Relaxed surfaces of La5As4Se (Immm)

Miller indices refer to the conventional cell with roughly a = 4.4 Å, b = 6.2 Å, c = 21.8 Å. A slab's termination, or an adsorbate's site, needn't be the most stable one. Unless it was free, the lattice is the bulk crystal's, which may come from another functional.

A (010) slab with La2Se2 beyond the crystal's formula (As12La17Se5), relaxed in r2SCAN+rVV10:
34
Lattice="4.3539 0 0 0 21.7697 0 0 0 27.943" pbc="T T F"
Se 2.177 10.558 7.796
La 0 8.784 8.023
As 0 4.29 10.838
Se 0 21.754 10.831
As 0 8.698 10.866
La 2.177 10.992 10.858
As 0 13.109 10.944
As 0 17.451 10.888
La 2.177 2.21 11.015
La 2.177 6.431 10.976
La 2.177 15.256 11.003
La 2.177 19.516 11.035
As 2.177 6.545 13.947
La 0 0 13.971
As 2.177 2.158 13.961
La 0 4.356 13.957
La 0 8.668 13.957
Se 2.177 10.885 13.971
La 0 13.102 13.986
As 2.177 15.225 13.996
La 0 17.414 13.986
As 2.177 19.612 13.982
La 2.177 2.254 16.907
La 2.177 6.513 16.94
La 2.177 19.559 16.928
As 0 8.661 16.999
La 2.177 15.339 16.967
Se 0 0.016 17.112
As 0 4.319 17.055
La 2.177 10.778 17.085
As 0 13.072 17.077
As 0 17.48 17.105
La 0 12.986 19.92
Se 2.177 11.212 20.147

A (010) slab with La6Se4 beyond the crystal's formula (As24La36Se10), relaxed in r2SCAN+rVV10:
70
Lattice="4.3539 0 0 0 43.5394 0 0 0 27.943" pbc="T T F"
Se 2.177 10.498 7.697
Se 2.177 32.664 7.911
La 0 8.727 7.963
La 0 30.612 8.149
La 0 34.719 8.172
As 0 4.287 10.838
As 0 8.696 10.796
La 2.177 11.007 10.752
As 0 13.125 10.844
Se 0 21.779 10.831
Se 0 43.522 10.828
As 0 17.474 10.86
As 0 26.086 10.873
As 0 39.218 10.878
La 2.177 2.205 11.02
La 2.177 6.421 10.965
La 2.177 15.278 10.951
La 2.177 19.539 11.02
La 2.177 24.007 11.028
La 2.177 28.244 10.993
As 0 30.465 10.994
As 0 34.842 11.012
La 2.177 37.067 11.01
La 2.177 41.299 11.036
La 2.177 32.658 11.051
Se 2.177 10.885 13.82
As 2.177 6.553 13.926
La 0 8.673 13.897
La 0 13.106 13.9
As 2.177 15.232 13.941
La 0 0 13.971
As 2.177 2.16 13.963
La 0 4.356 13.956
La 0 17.41 13.959
As 2.177 19.612 13.968
La 0 21.77 13.971
As 2.177 23.928 13.975
La 0 26.129 13.984
As 2.177 28.308 14.002
La 0 30.434 14.043
La 0 34.866 14.046
As 2.177 36.987 14.017
La 0 39.184 13.987
As 2.177 41.379 13.98
Se 2.177 32.655 14.123
La 2.177 2.24 16.907
La 2.177 6.472 16.933
As 0 8.697 16.931
La 2.177 10.882 16.892
As 0 13.074 16.949
La 2.177 19.533 16.915
La 2.177 24 16.923
La 2.177 41.335 16.923
La 2.177 15.295 16.95
La 2.177 28.261 16.992
La 2.177 37.118 16.978
Se 0 0.017 17.115
As 0 4.321 17.065
As 0 17.454 17.07
Se 0 21.761 17.112
As 0 26.065 17.083
As 0 30.414 17.099
As 0 34.843 17.147
As 0 39.253 17.105
La 2.177 32.533 17.191
La 0 8.82 19.771
La 0 12.927 19.794
Se 2.177 10.875 20.032
La 0 34.813 19.98
Se 2.177 33.041 20.246

A (010) slab with As2La9Se5 beyond the crystal's formula (As30La44Se12), relaxed in r2SCAN+rVV10:
86
Lattice="8.7078 0 0 0 21.7697 0 0 0 31.0187" pbc="T T F"
Se 2.179 10.583 7.856
Se 6.529 10.592 7.859
La 4.358 8.77 8.019
La 8.705 8.781 8.051
As 0.001 17.411 10.848
As 0.001 4.297 10.869
As 4.353 4.294 10.871
As 0 8.732 10.887
As 4.354 8.728 10.889
La 2.241 10.916 10.875
La 6.467 10.917 10.878
As 4.352 13.113 10.889
As 4.353 17.425 10.901
Se 0 21.746 10.866
Se 4.353 21.744 10.856
La 2.177 6.431 10.994
La 6.531 6.432 10.992
La 2.239 15.319 11.007
La 6.468 15.318 10.999
La 2.179 2.218 11.05
La 6.529 2.218 11.05
La 2.169 19.528 11.071
La 6.539 19.526 11.057
Se 2.174 10.895 13.939
Se 6.534 10.895 13.943
As 6.537 15.228 13.94
La 4.358 0 14.007
La 8.705 0.001 14.011
As 2.177 2.155 13.98
As 6.531 2.16 13.975
La 4.356 4.356 14
La 8.706 4.355 14
As 2.176 6.551 13.955
As 6.532 6.552 13.955
La 0 8.673 13.963
La 4.354 8.67 13.971
La 0 13.122 14.009
La 4.355 13.116 13.959
As 2.172 15.232 13.953
La 4.359 17.418 14.017
La 8.703 17.407 13.991
As 2.175 19.614 14.006
As 6.534 19.611 13.982
La 6.531 2.215 17.047
La 2.179 6.53 17.019
La 6.529 6.529 17.019
As 0 8.73 17.038
As 4.354 8.725 17.044
La 2.18 10.884 17.008
La 6.527 10.885 17.011
As 0.002 13.04 17.012
As 4.351 13.043 17.037
La 2.182 15.247 17.028
La 6.526 15.237 17.002
La 2.177 19.533 17.01
La 2.177 2.212 17.056
As 0.001 4.333 17.063
As 4.353 4.332 17.063
As 0.005 17.423 17.066
As 4.348 17.426 17.079
La 6.53 19.538 17.06
Se 0.003 21.76 17.079
Se 4.35 21.76 17.075
La 0.008 13.127 19.948
La 0 4.454 20.025
La 4.353 4.453 20.027
La 4.356 8.667 19.969
La 8.706 8.667 19.969
La 4.345 13.129 19.962
La 4.417 17.337 20.02
La 8.646 17.336 20.012
As 2.177 2.152 20.132
As 6.53 2.157 20.129
As 2.176 6.588 20.149
As 6.532 6.591 20.148
As 6.532 15.229 20.117
As 6.533 19.541 20.13
La 4.418 21.737 20.141
La 8.643 21.739 20.144
Se 2.177 10.908 20.153
Se 6.531 10.911 20.162
As 2.176 15.244 20.17
La 2.18 2.104 22.967
La 6.527 2.115 23
Se 4.356 0.293 23.16
Se 8.705 0.302 23.163

A (010) slab with La2Se4 beyond the crystal's formula (As32La42Se12), relaxed in r2SCAN+rVV10:
86
Lattice="8.7078 0 0 0 21.7697 0 0 0 31.0187" pbc="T T F"
La 0.007 8.932 7.807
Se 2.179 10.527 7.829
Se 6.499 10.467 7.831
La 2.23 10.925 10.64
La 6.478 10.921 10.635
As 0.001 4.33 10.846
As 0.002 8.664 10.794
Se 0.001 0.003 10.858
Se 4.353 0.005 10.856
As 4.352 4.308 10.875
As 4.355 13.139 10.944
As 8.706 13.113 10.946
La 2.169 15.23 10.949
As 0 17.466 10.89
As 4.354 17.462 10.89
La 2.173 2.259 11.046
La 6.535 2.26 11.014
La 2.222 6.524 11.011
La 6.485 6.527 11.003
As 4.351 8.644 11.004
La 6.538 15.23 10.95
La 2.179 19.515 11.024
La 6.529 19.515 11.026
La 0 8.667 13.921
Se 2.168 10.88 13.934
Se 6.54 10.88 13.933
La 0 13.097 13.924
La 4.354 13.102 13.934
La 0.002 0.006 13.993
La 4.351 0.007 13.992
As 2.176 2.159 13.999
As 6.531 2.157 13.953
La 0.001 4.364 13.98
La 4.353 4.358 13.997
As 2.168 6.546 13.975
As 6.54 6.545 13.966
La 4.354 8.677 13.96
As 2.178 15.229 13.959
As 6.53 15.229 13.96
La 0 17.409 13.988
La 4.354 17.408 13.986
As 2.177 19.617 13.972
As 6.531 19.619 13.976
As 0.009 4.339 17.044
La 2.176 6.521 17.039
La 6.532 6.527 17.022
As 0.001 8.726 17.02
La 2.175 10.879 17.026
La 6.533 10.878 17.026
As 0 13.037 17.047
As 4.354 13.036 17.043
La 2.177 15.246 17.031
La 6.531 15.247 17.033
Se 0.009 0.005 17.085
Se 4.345 0.005 17.086
La 2.177 2.218 17.097
La 6.531 2.208 17.058
As 4.345 4.34 17.052
As 4.353 8.727 17.066
As -0.001 17.425 17.06
As 4.355 17.425 17.059
La 2.177 19.557 17.095
La 6.531 19.553 17.085
As 6.533 2.241 20.015
La 4.4 4.358 20.016
La 8.663 4.361 20.008
La 0.004 8.626 19.973
La 4.35 8.625 20.005
La 4.356 13.14 19.993
La 8.706 13.14 19.995
As 6.532 6.577 20.143
As 2.177 15.189 20.128
As 6.531 15.192 20.129
La 0.008 17.425 20.07
La 4.347 17.424 20.069
As 2.179 19.541 20.073
As 6.53 19.516 20.074
As 2.175 2.221 20.225
As 2.176 6.555 20.172
Se 2.176 10.882 20.161
Se 6.532 10.88 20.163
La 4.407 21.733 20.383
La 8.655 21.73 20.378
Se 4.386 0.418 23.188
Se 8.705 0.358 23.19
La 2.17 1.953 23.212

A (010) slab with La5Se3 beyond the crystal's formula (As28La40Se10), relaxed in r2SCAN+rVV10:
78
Lattice="4.3539 0 0 0 43.5394 0 0 0 31.0187" pbc="T T F"
Se 2.177 32.332 7.808
La 0 30.558 8.049
As 0 17.517 10.766
Se 0 21.823 10.824
As 0 4.219 10.912
La 2.177 15.541 10.907
As 0 26.107 10.86
As 0 30.501 10.888
La 2.177 32.794 10.87
La 2.177 6.185 11.022
La 2.177 19.644 11.008
La 2.177 24.031 11.033
La 2.177 28.231 11.01
As 0 34.895 10.979
As 0 39.223 11.017
Se 0 43.479 11.01
La 2.177 37.055 11.085
La 2.177 2.106 11.2
La 2.177 41.273 11.215
Se 2.177 10.878 13.751
As 2.177 15.216 13.789
As 2.177 6.543 13.889
La 0 8.678 13.933
La 0 13.077 13.877
La 0 17.435 13.912
As 2.177 19.634 13.926
La 0 21.789 13.977
As 2.177 23.94 13.968
La 0 26.138 13.995
As 2.177 28.329 13.964
La 0 30.439 13.985
Se 2.177 32.658 13.96
La 0 34.892 14.027
As 2.177 2.148 14.13
La 0 4.333 14.061
As 2.177 37.002 14.06
La 0 39.169 14.138
As 2.177 41.362 14.17
La 0 43.526 14.156
As 0 13.062 16.849
As 0 8.737 16.889
La 2.177 10.898 16.862
La 2.177 15.255 16.881
La 2.177 6.552 16.958
As 0 17.422 16.958
La 2.177 19.532 16.992
La 2.177 23.985 17.034
La 2.177 28.286 17.024
La 2.177 32.636 17.042
La 2.177 2.207 17.086
As 0 4.341 17.13
Se 0 21.766 17.059
As 0 26.095 17.055
As 0 30.484 17.051
As 0 34.79 17.093
La 2.177 36.989 17.107
La 2.177 41.347 17.142
As 0 39.208 17.23
Se 0 0.007 17.267
La 0 8.779 19.818
La 0 13.152 19.804
La 0 17.37 19.934
La 0 4.7 19.996
Se 2.177 10.945 20.008
As 2.177 15.202 20.002
As 2.177 19.529 20.039
La 0 26.193 20.009
La 0 30.393 19.985
La 0 34.78 20.011
As 2.177 6.666 20.107
La 0 21.63 20.148
As 2.177 23.924 20.131
La 0 38.883 20.112
As 2.177 28.317 20.159
Se 2.177 32.601 20.195
As 2.177 36.907 20.253
La 2.177 23.866 22.97
Se 0 22.092 23.211

A (010) slab with La2Se2 beyond the crystal's formula (As32La42Se10), relaxed in r2SCAN+rVV10:
84
Lattice="4.3539 0 0 0 43.5394 0 0 0 31.0187" pbc="T T F"
Se 2.177 32.273 7.76
La 0 30.502 8.015
Se 0 0.026 10.822
La 2.177 32.762 10.814
As 0 39.242 10.844
As 0 4.352 10.861
As 0 8.733 10.916
As 0 13.04 10.928
As 0 17.418 10.901
Se 0 21.733 10.883
As 0 26.046 10.873
As 0 30.46 10.853
As 0 34.883 10.887
La 2.177 37.04 10.948
La 2.177 2.285 11.013
La 2.177 6.558 10.988
La 2.177 10.886 10.975
La 2.177 15.214 11.011
La 2.177 28.186 11.002
La 2.177 41.305 11.002
La 2.177 19.484 11.063
La 2.177 23.972 11.066
La 0 30.43 13.948
Se 2.177 32.657 13.906
La 0 34.895 13.93
As 2.177 37.012 13.932
As 2.177 41.397 13.944
La 0 0.012 13.951
As 2.177 2.166 13.954
La 0 4.367 13.978
As 2.177 6.543 13.965
La 0 8.645 13.984
Se 2.177 10.881 13.98
La 0 13.115 13.996
As 2.177 15.22 13.989
La 0 17.399 14.018
As 2.177 19.6 14.001
La 0 21.76 14.029
As 2.177 23.914 13.999
La 0 26.116 14.006
As 2.177 28.316 13.953
La 0 39.192 13.954
Se 0 0.004 17.038
La 2.177 2.239 17.035
La 2.177 6.518 17.041
La 2.177 28.308 17.013
As 0 30.51 17.019
La 2.177 32.664 16.99
As 0 34.824 17.017
La 2.177 37.026 17.001
As 0 39.204 17.03
La 2.177 41.309 17.023
As 0 4.342 17.053
As 0 8.719 17.065
La 2.177 10.873 17.067
As 0 13.027 17.074
La 2.177 15.232 17.064
As 0 17.412 17.087
La 2.177 19.53 17.089
Se 0 21.767 17.113
La 2.177 23.994 17.071
As 0 26.109 17.066
La 0 -0.001 20.044
La 0 4.327 20.031
La 0 8.599 20.006
La 0 13.12 20.016
La 0 26.238 20.017
La 0 30.452 19.952
La 0 34.94 19.956
La 0 39.21 20.008
As 2.177 2.152 20.103
La 0 17.384 20.071
As 2.177 19.541 20.131
As 2.177 28.378 20.146
Se 2.177 32.691 20.136
As 2.177 37.007 20.118
As 2.177 41.384 20.091
As 2.177 6.533 20.157
Se 2.177 10.859 20.197
As 2.177 15.182 20.175
La 0 21.663 20.204
As 2.177 23.964 20.165
La 2.177 23.923 23.003
Se 0 22.151 23.259
